Relaxed structures: amorphous Si78Al22 oxynitride with 35% N

A learned potential made each cell by melting and quenching, and DFT then relaxed it at 0 K.

A cell of the glass, with its volume free (Al8N22O41Si31), relaxed in r2SCAN+rVV10:
102
Lattice="10.7317 0 0 0 10.7317 0 0 0 10.7317" pbc="T T T"
Si 7.819 2.013 0.44
O 7.322 0.519 0.682
N 0.039 9.413 0.688
Si 1.345 10.69 0.683
N 0.744 1.558 1.034
O 0.006 4.199 0.977
Si 7.104 6.952 0.958
O 6.876 8.548 0.992
O 4.663 10.543 1.003
Si 2.522 6.046 1.257
O 1.337 7.149 1.325
O 8.661 6.776 1.429
Al 6.27 10.1 1.52
N 7.469 3.159 1.581
O 3.853 6.823 1.636
Si 0.921 8.596 1.897
N 6.218 5.753 1.967
Si 6.227 4.027 2.069
N 2.012 9.888 2.099
N 2.252 4.751 2.364
Si 0.551 4.511 2.485
O 9.269 1.215 2.643
Si 0.056 1.694 2.652
N 4.896 3.107 2.783
Si 4.973 6.674 2.816
Al 9.373 6.987 2.958
O 0.052 8.239 3.234
N 5.506 8.192 3.176
O 0.138 3.197 3.31
O 10.66 5.794 3.312
N 6.288 0.126 3.378
Si 3.499 4.099 3.355
O 3.719 0.71 3.626
Si 5.124 1.519 3.635
Si 2.279 10.715 3.557
O 1.026 0.974 3.714
Al 8.117 0.749 3.847
N 4.378 5.467 3.943
Si 5.617 9.376 4.261
O 2.731 3.094 4.392
O 8.837 10.063 4.496
Al 0.353 7.191 4.741
N 9.001 7.317 4.753
O 2.082 9.791 4.844
O 5.629 1.836 5.138
O 8.143 2.064 5.119
O 9.224 4.483 5.275
O 6.515 4.16 5.382
Si 5.268 5.205 5.382
Si 8.525 8.823 5.413
Si 1.63 3.25 5.597
O 1.459 4.863 5.602
O 6.033 6.612 5.563
O 6.839 8.946 5.605
N 4.51 9.02 5.596
N 1.993 7.392 5.724
Si 2.831 8.866 5.924
Si 9.316 3.046 5.979
Si 6.752 2.687 6.088
Al 8.867 5.951 6.054
N 0.179 2.556 6.203
Si 5.602 7.948 6.337
O 4.256 4.774 6.524
Si 1.502 6.06 6.698
N 10.556 6.559 6.774
O 2.533 2.661 6.904
N 9.065 8.971 7.035
N 8.209 3.049 7.302
O 5.638 2.51 7.399
O 7.868 6.312 7.445
O 2.716 9.472 7.434
Al 4.091 3.365 7.481
O 7.415 0.494 7.729
Al 1.01 2.158 7.838
O 5.145 7.429 7.786
Si 10.185 7.874 7.758
O 0.813 0.502 8.145
O 2.053 5.534 8.088
Si 8.102 9.868 8.188
Al 6.131 1.304 8.611
O 6.854 8.961 8.629
Si 1.669 9.954 8.564
N 0.56 8.655 8.775
Si 8.347 3.209 8.988
Si 8.054 6.224 9.031
O 3.708 3.696 9.11
O 4.804 0.413 9.152
Si 5.775 7.921 9.22
N 1.022 3.274 9.333
Si 2.295 4.443 9.304
O 9.354 7.374 9.287
O 8.58 4.766 9.435
O 9.025 9.992 9.518
O 6.946 2.503 9.684
N 6.726 6.674 9.986
O 4.555 8.622 9.984
Si 10.099 8.895 9.991
N 2.399 10.351 10.091
N 9.272 2.356 10.196
Si 4.124 10.199 10.271
O 2.464 5.445 10.533
Si 0.102 2.861 10.71

A cell of the glass, with its volume free (Al9N21O40Si29), relaxed in r2SCAN+rVV10:
99
Lattice="10.7918 0 0 0 10.7918 0 0 0 10.7918" pbc="T T T"
Si 3.684 1.636 0.001
O 6.022 7.294 0.161
O 4.127 5.4 0.398
Si 6.247 8.867 0.55
N 7.866 9.35 0.482
N 3.52 8.153 0.563
Si 7.556 4.233 0.71
Si 9.531 6.286 0.765
O 0.337 6.063 0.945
N 3.16 0.271 0.957
O 3.908 2.852 1.011
N 10.133 0.145 1.052
Si 3.645 4.341 1.542
O 6.53 5.162 1.507
Si 8.622 10.281 1.693
N 8.597 3.633 1.941
O 2.209 4.729 2.041
O 5.605 9.189 2.013
O 7.721 0.817 2.084
Si 4.225 8.316 2.138
O 1.292 1.972 2.343
N 8.971 6.319 2.363
Si 0.162 0.632 2.497
O 4.686 6.85 2.568
Al 2.832 0.766 2.759
Si 8.312 2.155 2.794
Si 5.637 5.584 2.804
O 4.609 4.341 2.881
Al 1.184 5.825 2.878
O 8.994 9.368 2.957
N 0.622 7.611 3.091
Si 9.13 4.817 3.152
O 3.194 8.866 3.209
O 0.006 4.376 3.295
N 1.281 10.474 3.299
N 9.865 1.724 3.37
Al 9.581 7.775 3.425
Si 0.438 2.772 3.566
Si 1.598 8.855 3.626
O 4.109 1.418 3.712
O 7.071 2.776 3.751
N 6.465 5.767 4.249
Al 5.471 2.037 4.553
O 2.017 5.596 4.612
O 1.256 2.325 4.852
Si 7.015 4.22 4.864
N 8.746 4.593 4.871
O 9.061 7.231 4.996
O 4.594 7.484 5.148
Al 3.051 6.868 5.349
O 1.898 8.372 5.264
O 6.38 0.899 5.5
Si 6.022 6.879 5.541
O 5.768 3.496 5.591
Si 9.423 5.973 5.953
O 6.851 8.221 6.019
Si 1.435 5.163 6.274
N 0.271 6.462 6.388
Si 0.849 2.26 6.473
Si 0.819 8.081 6.556
O 10.326 1.336 6.751
O 6.027 5.904 6.812
O 10.551 9.229 6.758
N 0.73 3.843 6.867
N 2.945 5.797 6.946
Si 6.769 0.699 7.005
O 8.11 10.406 7.073
O 2.091 1.372 7.175
O 8.734 5.689 7.397
Si 7.028 9.03 7.39
Al 9.873 10.639 7.453
O 1.964 8.171 7.713
N 5.814 10.239 7.717
Al 4.72 5.362 7.795
O 6.982 1.965 8
Si 2.663 6.825 8.337
O 5.24 3.946 8.633
N 7.703 8.107 8.642
Si 2.169 0.928 8.716
Al 8.537 6.431 8.909
N 4.251 6.818 8.903
Si 4.898 10.616 9.087
O 0.633 0.602 9.215
Si 6.044 2.681 9.175
N 3.189 10.368 9.15
O 9.576 10.008 9.322
O 1.62 6.349 9.449
N 5.075 1.407 9.747
O 2.556 2.146 9.715
Si 8.625 8.77 9.875
N 9.644 7.428 10.238
O 5.457 9.643 10.217
O 7.007 3.18 10.434
Si 0.07 10.404 10.38
O 8.507 5.297 10.566
Si 4.449 6.864 10.558
Al 0.81 7.359 10.559
N 1.155 9.16 10.672
Si 2.802 9.668 10.759

A cell of the glass, with its volume free (Al8N22O39Si30), relaxed in r2SCAN+rVV10:
99
Lattice="10.7206 0 0 0 10.7206 0 0 0 10.7206" pbc="T T T"
O 1.287 3.99 0.03
Si 8.56 4.621 0.199
Si 1.813 2.533 0.534
O 3.429 2.762 0.483
O 5.522 7.282 0.506
N 7.456 0.928 0.653
Si 6.607 2.359 0.697
O 2.923 10.066 0.683
N 9.776 8.165 0.833
O 2.134 7.623 0.989
O 9.523 5.517 1.126
N 7.707 3.587 1.214
Si 10.099 9.766 1.27
O 6.547 9.438 1.474
Si 6.37 7.874 1.693
Si 2.316 9.054 1.749
Si 9.333 6.922 1.896
O 1.309 2.161 2.034
O 5.797 2.365 2.133
Si 7.444 10.63 2.055
N 7.728 7.088 2.332
N 0.783 9.716 2.293
O 9.006 10.325 2.288
Si 6.847 3.484 2.752
O 3.336 8.76 2.973
O 6.085 4.809 3.139
O 10.393 6.813 3.141
O 5.59 7.679 3.219
O 7.002 0.108 3.607
Si 1.186 2.22 3.641
Al 6.765 6.283 3.654
O 10.449 2.971 3.896
Si 4.118 7.774 3.96
Si 0.566 9.86 4.008
N 7.649 2.648 4.069
O 3.787 6.174 4.119
O 2.483 2.937 4.259
N 1.186 0.689 4.521
Si 9.067 3.394 4.62
N 8.646 5.066 4.56
Si 10.003 6.243 4.595
O 9.763 9.678 4.62
Si 6.821 1.278 4.714
O 1.462 8.617 4.661
O 5.253 1.38 4.905
Al 3.926 2.469 5.092
N 8.855 7.295 5.331
Si 4.434 5.418 5.44
O 4.795 3.89 5.485
N 6.131 6.276 5.555
N 4.108 8.324 5.63
N 0.359 5.534 5.654
Si 8.891 8.914 5.785
Si 7.843 5.972 5.894
Si 2.45 8.62 5.989
Si 1.589 0.755 6.217
O 7.659 0.989 6.227
O 9.354 3.146 6.253
O 3.09 1.556 6.49
O 3.217 5.601 6.553
Al 5.757 7.863 6.566
N 7.288 8.872 6.601
Si 1.6 5.772 6.804
N 1.901 9.955 6.823
Al 10.011 4.671 7.025
O 1.601 7.502 7.013
O 0.424 1.419 7.098
Al 9.446 1.625 7.187
N 9.652 9.479 7.252
N 8.3 5.437 7.41
O 5.512 1.194 7.658
Al 0.64 9.041 7.726
Si 7.053 0.818 7.854
Si 3.931 1.4 7.975
N 0.87 4.727 7.976
Si 8.19 9.032 8.087
O 6.084 6.963 8.351
O 3.711 2.876 8.576
N 8.371 1.666 8.657
Si 7.66 6.337 8.706
O 3.383 0.199 8.83
N 8.716 7.68 9.036
N 7.337 10.189 8.956
O 3.328 7.376 9.323
N 0.936 8.917 9.549
Si 0.474 4.798 9.629
O 9.643 4.195 9.738
Al 4.85 6.634 9.78
N 0.572 6.483 9.889
Si 8.348 0.508 9.976
Si 4.299 3.418 9.996
O 4.446 4.982 9.967
Si 10.193 7.784 9.967
Al 2.121 10.594 9.971
O 5.768 2.69 10.104
O 7.455 5.475 10.055
Si 1.939 7.516 10.095
O 1.313 1.37 10.273
O 9.74 10.571 10.555

A cell of the glass, with its volume free (Al9N21O40Si29), relaxed in r2SCAN+rVV10:
99
Lattice="10.6504 0 0 0 10.6504 0 0 0 10.6504" pbc="T T T"
O 8.465 4.155 0.108
N 3.593 4.315 0.085
N 6.122 5.449 0.089
N 4.557 1.157 0.46
Si 9.961 4.561 0.529
Si 6.248 1.451 0.608
Si 2.088 4.277 0.746
Si 4.765 8.76 0.663
O 6.368 9.148 0.659
O 6.043 3.043 0.808
O 4.446 7.187 0.919
Si 9.842 8.569 0.982
O 8.976 9.948 1.241
O 10.329 1.862 1.343
O 1.697 5.706 1.395
O 2.068 0.912 1.682
O 8.751 7.507 1.651
Si 7.412 9.863 1.695
Si 3.681 0.64 1.815
Al 6.151 4.503 1.769
O 0.59 8.282 1.75
O 6.929 0.747 1.882
N 3.943 9.576 1.931
O 10.065 4.629 2.147
Si 0.945 1.881 2.329
N 1.81 3.456 2.353
O 4.545 4.706 2.621
Si 0.884 5.086 2.719
Si 8.477 7.836 3.238
N 7.272 9.103 3.222
N 3.997 1.52 3.331
Al 3.459 3.333 3.362
O 6.931 4.423 3.351
O 3.615 7.153 3.397
Si 0.762 7.931 3.368
Si 3.498 8.761 3.376
O 0.436 1.524 3.824
O 1.953 8.983 3.8
Si 4.191 5.722 3.949
N 0.966 6.281 3.882
N 9.89 8.42 3.938
O 8.089 6.513 4.001
Si 6.966 5.522 4.54
N 4.567 9.534 4.543
Si 6.376 9.662 4.53
Si 4.411 0.674 4.739
O 8.652 2.406 4.667
N 3.208 4.545 4.695
O 6.194 0.664 4.825
Si 10.242 2.485 4.83
N 5.51 6.336 4.826
O 0.416 3.873 4.866
Al 1.612 5.188 5.298
Al 7.277 1.891 5.618
Si 9.77 8.521 5.624
O 9.188 10.063 5.736
Al 5.247 7.891 5.847
O 6.701 8.832 5.843
O 3.634 1.207 6.039
O 6 3.001 6.008
O 0.661 8.331 6.132
O 7.426 5.091 6.154
O 8.923 7.351 6.289
O 10.405 1.755 6.393
N 2.166 6.068 6.836
Si 9.367 0.437 6.964
Si 6.263 4.166 7.069
Al 8.921 5.824 7.139
N 7.904 1.242 7.237
O 9.913 4.324 7.174
N 4.197 7.803 7.24
Al 3.154 2.227 7.349
O 4.909 5.022 7.338
Si 1.234 7.416 7.344
Si 3.738 6.14 7.555
O 1.57 2.835 7.743
Si 10.598 2.973 7.673
O 10.249 10.207 7.961
O 10.574 6.706 8.051
N 7.081 3.709 8.514
N 1.822 8.592 8.503
O 4.282 2.48 8.556
Si 7.923 2.158 8.689
Si 3.499 8.207 8.765
N 9.671 2.272 8.939
N 8.23 6.192 8.855
Si 0.514 9.554 9.149
N 3.62 6.517 9.231
Si 9.665 6.917 9.397
Si 7.405 4.977 9.722
O 4.219 9.172 9.829
O 7.221 1.334 9.942
O 0.918 0.2 10.013
N 10.038 8.488 9.954
Al 4.438 2.799 10.224
Al 0.023 1.657 10.322
Si 4.463 5.878 10.546
O 0.707 3.699 10.57
O 10.276 6.002 10.57

A cell of the glass, with its volume free (Al8N22O41Si31), relaxed in r2SCAN+rVV10:
102
Lattice="10.7859 0 0 0 10.7859 0 0 0 10.7859" pbc="T T T"
Si 0.83 8.828 0.065
O 2.445 9.145 0.115
N 10.689 10.186 0.209
Si 5.107 3.97 0.3
O 6.743 4.156 0.298
N 4.41 10.694 0.404
Si 0.353 0.946 0.602
Al 3.505 1.598 0.598
O 1.095 3.91 0.822
O 8.907 3.465 1.219
Si 7.739 7.345 1.305
Si 3.635 9.425 1.256
O 1.876 1.056 1.431
N 4.157 3.131 1.476
N 4.121 7.723 1.464
O 0.625 8.015 1.489
N 8.415 8.808 1.514
Al 9.346 10.301 1.558
N 9.911 1.222 1.684
O 8.577 6.136 2.022
Si 0.896 4.38 2.323
Si 9.459 2.572 2.498
O 0.244 5.809 2.638
O 6.601 7.501 2.599
Si 3.792 4.048 2.832
Si 5.025 7.015 2.799
N 3.227 9.968 2.834
O 2.329 4.616 2.99
Si 1.952 0.377 3.058
O 10.716 3.359 3.128
N 5.013 5.275 3.065
Si 0.585 8.442 3.071
O 0.624 10.109 3.137
Si 9.626 6.234 3.247
O 8.51 10.475 3.347
Al 8.137 8.755 3.354
O 8.429 2.208 3.706
N 9.897 7.861 3.84
O 1.87 7.936 3.932
N 2.172 1.579 4.115
Si 3.211 8.846 4.159
N 4.572 7.806 4.272
O 4.063 3.447 4.394
Si 8.439 0.802 4.54
O 9.138 5.255 4.46
Si 5.46 4.528 4.587
O 6.415 3.295 4.973
O 7.815 8.587 5.088
O 9.804 0.727 5.45
Si 2.911 2.338 5.354
O 3.098 9.753 5.5
N 7.115 0.414 5.612
N 5.696 5.678 5.785
Si 5.115 7.296 5.848
Al 9.58 8.216 5.776
O 4.325 1.318 5.907
Al 6.074 1.896 6.027
O 2.361 3.698 6.135
Si 9.335 5.26 6.067
Si 7.288 9.583 6.332
O 0.362 8.543 6.517
Si 3.348 0.059 6.638
O 9.232 6.729 6.605
N 10.46 4.178 6.81
N 5.928 8.61 6.821
O 2.26 1.254 6.912
O 8.144 4.353 6.851
O 3.859 7.357 6.919
Si 9.656 0.417 7.064
Si 1.333 4.314 7.224
Al 6.387 4.618 7.167
N 8.84 9.655 7.194
O 9.029 1.835 7.621
N 6.139 2.859 7.593
Si 9.207 3.411 7.741
O 1.652 5.836 7.715
Si 4.568 8.442 7.933
N 0.228 0.066 8.031
Si 0.019 9.175 7.953
N 3.659 9.913 8.074
O 1.359 3.304 8.528
O 6.503 5.685 8.492
Al 1.416 1.431 8.575
O 5.546 0.559 8.839
Si 6.057 2.075 9.042
Si 1.099 6.505 9.131
N 0.511 8.144 9.245
O 9.125 3.696 9.402
Si 4.137 0.018 9.49
N 4.818 7.762 9.482
O 2.889 1.16 9.63
O 0.046 5.463 9.695
Si 5.953 6.446 9.745
O 7.386 1.955 10.033
O 4.873 2.768 9.976
O 0.403 1.931 10.105
Al 0.358 3.785 10.054
O 2.315 6.577 10.227
Si 8.042 3.298 10.665
N 4.757 5.558 10.668
O 7.187 6.927 10.666
Si 3.793 6.967 10.699

A cell of the glass, with its volume free (Al9N21O40Si29), relaxed in r2SCAN+rVV10:
99
Lattice="10.7126 0 0 0 10.7126 0 0 0 10.7126" pbc="T T T"
O 0.477 0.541 0.038
Si 3.578 9.872 0.016
O 9.847 2.924 0.078
O 5.047 10.544 0.082
N 1.721 6.197 0.55
Si 4.775 7.241 0.46
O 8.346 5.256 0.781
O 4.486 5.734 0.859
O 1.471 2.691 1.172
N 7.927 8.03 1.246
Si 8.062 9.813 1.182
O 2.928 10.338 1.452
O 7.162 0.517 1.594
Al 3.081 5.406 1.806
O 4.723 8.127 1.799
Si 8.294 6.455 1.874
Al 0.709 6.592 1.942
O 9.37 10.378 1.943
O 8.923 2.957 2.548
Si 1.891 2.977 2.695
N 9.795 6.513 2.663
Al 8.814 1.15 2.78
N 3.374 3.824 2.844
Si 3.37 0.157 2.962
O 7.196 5.994 2.976
Si 6.348 0.516 3.061
N 4.8 1.209 3.06
O 2.021 6.227 3.062
O 6.188 9.623 3.169
Si 4.927 8.63 3.342
N 2.421 1.55 3.596
N 0.762 3.768 3.711
Si 4.007 2.529 3.827
Si 9.879 3.166 3.8
N 3.577 9.48 3.93
O 7.507 1.101 3.978
O 10.214 1.505 3.977
O 10.464 8.563 4.148
Si 9.696 7.14 4.244
O 5.4 7.411 4.246
Si 6.773 6.571 4.435
Al 1.466 5.337 4.496
Al 1.03 1.341 4.836
N 8.156 7.6 4.891
O 1.244 10.386 4.97
O 0.002 6.208 5.123
O 9.253 3.654 5.238
O 4.328 2.696 5.413
O 6.38 5.412 5.428
Si 0.18 9.328 5.483
Al 2.948 9.289 5.699
O 6.611 9.914 5.76
N 2.385 5.775 5.938
Si 7.963 8.955 5.997
N 9.434 9.954 6.229
O 1.342 8.455 6.281
N 0.439 1.849 6.574
Si 9.829 3.108 6.639
O 3.041 0.059 6.654
N 4.27 8.379 6.675
Al 1.028 6.752 6.761
Si 5.744 9.138 6.955
Si 4.485 2.82 7.085
Al 6.358 5.15 7.117
Si 9.872 0.639 7.261
O 0.221 4.139 7.315
O 7.149 8.267 7.309
N 6.058 3.36 7.443
Si 3.105 5.382 7.36
N 8.795 2.038 7.542
N 2.983 3.675 7.521
O 7.987 5.478 7.611
O 10.237 6.989 7.551
Si 1.404 3.028 7.72
O 4.704 5.849 7.772
Si 3.756 0.121 8.078
O 4.254 1.638 8.147
Al 4 7.545 8.257
N 5.307 10.019 8.343
Si 7.267 2.603 8.396
Si 9.163 6.215 8.412
N 2.309 6.617 8.395
O 0.003 10.558 8.385
O 1.226 2.51 9.227
O 6.773 1.355 9.264
O 9.868 5.129 9.426
O 8.589 7.318 9.425
N 2.68 10.478 9.386
O 7.692 3.646 9.563
Si 0.994 10.191 9.611
Si 6.234 10.626 9.652
Si 1.967 7.254 9.984
O 0.931 8.585 10
O 6.027 7.344 10.123
N 3.586 8.102 10.196
N 7.565 9.728 10.202
Si 7.508 8.029 10.295
Si 8.939 4.223 10.391
Si 0.543 2.163 10.661
